Relaxed structures: Fm-3m Co(110) on Fm-3m MgO(100)

6 cells of Co(110) on 6 of MgO(100), with [1-1-1] along [011]; the film is strained by +3.5% and −2.4% in the plane and −0.6% along its normal. The learned potential PET-MAD placed the film on the substrate, for up to three pairs of terminations. DFT then relaxed up to 6 Å on each side of the interface, with the rest of the substrate held and the rest of the film rigid, and the same atoms of each slab alone.

The interface (Co60Mg54O54), relaxed in r2SCAN+rVV10:
168
Lattice="5.9181 0 0 0 8.8772 0 0 0 43.2" pbc="T T F"
Mg 2.956 0 6.537
Mg 5.915 0 6.537
O 1.477 1.479 6.521
O 4.436 1.479 6.521
Mg 2.956 2.959 6.537
Mg 5.915 2.959 6.537
O 1.477 4.438 6.521
O 4.436 4.438 6.521
Mg 2.956 5.918 6.537
Mg 5.915 5.918 6.537
O 1.477 7.397 6.521
O 4.436 7.397 6.521
O 2.956 -0.001 8.644
O 5.915 -0.001 8.644
Mg 1.477 1.479 8.625
Mg 4.436 1.479 8.625
O 2.956 2.958 8.644
O 5.915 2.958 8.644
Mg 1.477 4.439 8.625
Mg 4.436 4.439 8.625
O 2.956 5.918 8.644
O 5.915 5.918 8.644
Mg 1.477 7.397 8.625
Mg 4.436 7.397 8.625
Mg 2.957 0 10.72
Mg 5.916 0 10.72
O 1.478 1.479 10.737
O 4.437 1.479 10.737
Mg 2.957 2.959 10.72
Mg 5.916 2.959 10.72
O 1.478 4.438 10.737
O 4.437 4.438 10.737
Mg 2.957 5.918 10.72
Mg 5.916 5.918 10.72
O 1.478 7.397 10.737
O 4.437 7.397 10.737
O 0 0 12.82
O 2.959 0 12.82
Mg 1.48 1.48 12.82
Mg 4.439 1.48 12.82
O 0 2.959 12.82
O 2.959 2.959 12.82
Mg 1.48 4.439 12.82
Mg 4.439 4.439 12.82
O 0 5.918 12.82
O 2.959 5.918 12.82
Mg 1.48 7.398 12.82
Mg 4.439 7.398 12.82
Mg 0 0 14.912
Mg 2.959 0 14.912
O 1.48 1.48 14.912
O 4.439 1.48 14.912
Mg 0 2.959 14.912
Mg 2.959 2.959 14.912
O 1.48 4.439 14.912
O 4.439 4.439 14.912
Mg 0 5.918 14.912
Mg 2.959 5.918 14.912
O 1.48 7.398 14.912
O 4.439 7.398 14.912
O 0 0 17.004
O 2.959 0 17.004
Mg 1.48 1.48 17.004
Mg 4.439 1.48 17.004
O 0 2.959 17.004
O 2.959 2.959 17.004
Mg 1.48 4.439 17.004
Mg 4.439 4.439 17.004
O 0 5.918 17.004
O 2.959 5.918 17.004
Mg 1.48 7.398 17.004
Mg 4.439 7.398 17.004
O 1.477 1.478 19.098
O 4.436 1.479 19.097
Mg 2.955 2.959 19.097
Mg 5.916 2.957 19.099
O 1.475 4.441 19.104
O 4.437 4.435 19.102
Mg 2.959 5.914 19.102
Mg 5.912 5.919 19.101
O 1.478 7.391 19.103
O 4.435 7.397 19.101
Mg 2.957 8.876 19.099
Mg 5.915 8.873 19.097
O 2.948 0.001 21.195
Mg 1.472 1.473 21.183
Mg 4.432 1.475 21.19
O 2.945 2.961 21.191
O 5.917 2.953 21.201
Mg 1.461 4.439 21.199
Mg 4.443 4.429 21.195
O 2.977 5.905 21.21
O 5.889 5.919 21.21
Mg 1.486 7.393 21.195
Mg 4.423 7.401 21.2
O 0 8.872 21.186
O 4.422 1.476 23.209
Mg 2.949 2.954 23.248
O 1.45 4.431 23.247
O 1.49 7.398 23.233
Mg 5.901 8.864 23.249
Mg 0.017 5.947 23.318
Mg 2.918 5.897 23.318
Mg 2.934 0.007 23.361
O 1.464 1.467 23.427
Mg 0.01 2.93 23.36
O 4.426 4.409 23.405
O 4.434 7.414 23.391
Co 4.408 4.004 25.472
Co 4.566 8.041 25.56
Co 0.601 0.785 25.718
Co 2.568 2.271 25.797
Co 0.618 5.196 25.851
Co 2.517 6.645 25.895
Co 4.521 1.461 26.757
Co 0.489 3.015 26.795
Co 0.527 7.472 26.838
Co 2.571 8.855 26.811
Co 2.553 4.401 26.88
Co 4.531 5.929 26.869
Co 0.562 0.759 28.088
Co 2.515 2.217 28.119
Co 4.497 3.686 28.064
Co 0.566 5.185 28.147
Co 4.496 8.158 28.081
Co 2.517 6.676 28.159
Co 2.519 0.005 29.31
Co 4.498 1.483 29.293
Co 0.55 2.974 29.305
Co 2.531 4.437 29.339
Co 4.496 5.922 29.337
Co 0.537 7.418 29.321
Co 0.547 0.752 30.549
Co 4.502 3.702 30.541
Co 4.489 8.149 30.546
Co 2.526 2.225 30.556
Co 0.553 5.186 30.567
Co 2.519 6.669 30.568
Co 2.522 0.008 31.793
Co 4.495 1.488 31.793
Co 0.549 2.967 31.793
Co 2.522 4.447 31.793
Co 4.495 5.926 31.793
Co 0.549 7.406 31.793
Co 0.549 0.748 33.024
Co 2.522 2.228 33.024
Co 4.495 3.707 33.024
Co 0.549 5.187 33.024
Co 2.522 6.666 33.024
Co 4.495 8.146 33.024
Co 2.522 0.008 34.255
Co 4.495 1.488 34.255
Co 0.549 2.967 34.255
Co 2.522 4.447 34.255
Co 4.495 5.926 34.255
Co 0.549 7.406 34.255
Co 0.549 0.748 35.486
Co 2.522 2.228 35.486
Co 4.495 3.707 35.486
Co 0.549 5.187 35.486
Co 2.522 6.666 35.486
Co 4.495 8.146 35.486
Co 2.522 0.008 36.717
Co 4.495 1.488 36.717
Co 0.549 2.967 36.717
Co 2.522 4.447 36.717
Co 4.495 5.926 36.717
Co 0.549 7.406 36.717

The strained slab of Fm-3m Co(110) alone (Co60), relaxed in r2SCAN+rVV10:
60
Lattice="5.9181 0 0 0 8.8772 0 0 0 25.6" pbc="T T F"
Co 0.543 0.75 7.388
Co 2.516 2.229 7.388
Co 4.488 3.709 7.388
Co 0.543 5.188 7.388
Co 2.516 6.668 7.388
Co 4.488 8.147 7.388
Co 2.516 0.01 8.445
Co 4.488 1.489 8.445
Co 0.543 2.969 8.445
Co 2.516 4.448 8.445
Co 4.488 5.928 8.445
Co 0.543 7.407 8.445
Co 0.543 0.75 9.713
Co 2.516 2.229 9.713
Co 4.488 3.709 9.713
Co 0.543 5.188 9.713
Co 2.516 6.668 9.713
Co 4.488 8.147 9.713
Co 2.516 0.01 10.931
Co 4.488 1.489 10.931
Co 0.543 2.969 10.931
Co 2.516 4.448 10.931
Co 4.488 5.928 10.931
Co 0.543 7.407 10.931
Co 0.543 0.75 12.178
Co 2.516 2.229 12.178
Co 4.488 3.709 12.178
Co 0.543 5.188 12.178
Co 2.516 6.668 12.178
Co 4.488 8.147 12.178
Co 2.516 0.01 13.416
Co 4.488 1.489 13.416
Co 0.543 2.969 13.416
Co 2.516 4.448 13.416
Co 4.488 5.928 13.416
Co 0.543 7.407 13.416
Co 0.543 0.75 14.647
Co 2.516 2.229 14.647
Co 4.488 3.709 14.647
Co 0.543 5.188 14.647
Co 2.516 6.668 14.647
Co 4.488 8.147 14.647
Co 2.516 0.01 15.878
Co 4.488 1.489 15.878
Co 0.543 2.969 15.878
Co 2.516 4.448 15.878
Co 4.488 5.928 15.878
Co 0.543 7.407 15.878
Co 0.543 0.75 17.109
Co 2.516 2.229 17.109
Co 4.488 3.709 17.109
Co 0.543 5.188 17.109
Co 2.516 6.668 17.109
Co 4.488 8.147 17.109
Co 2.516 0.01 18.34
Co 4.488 1.489 18.34
Co 0.543 2.969 18.34
Co 2.516 4.448 18.34
Co 4.488 5.928 18.34
Co 0.543 7.407 18.34
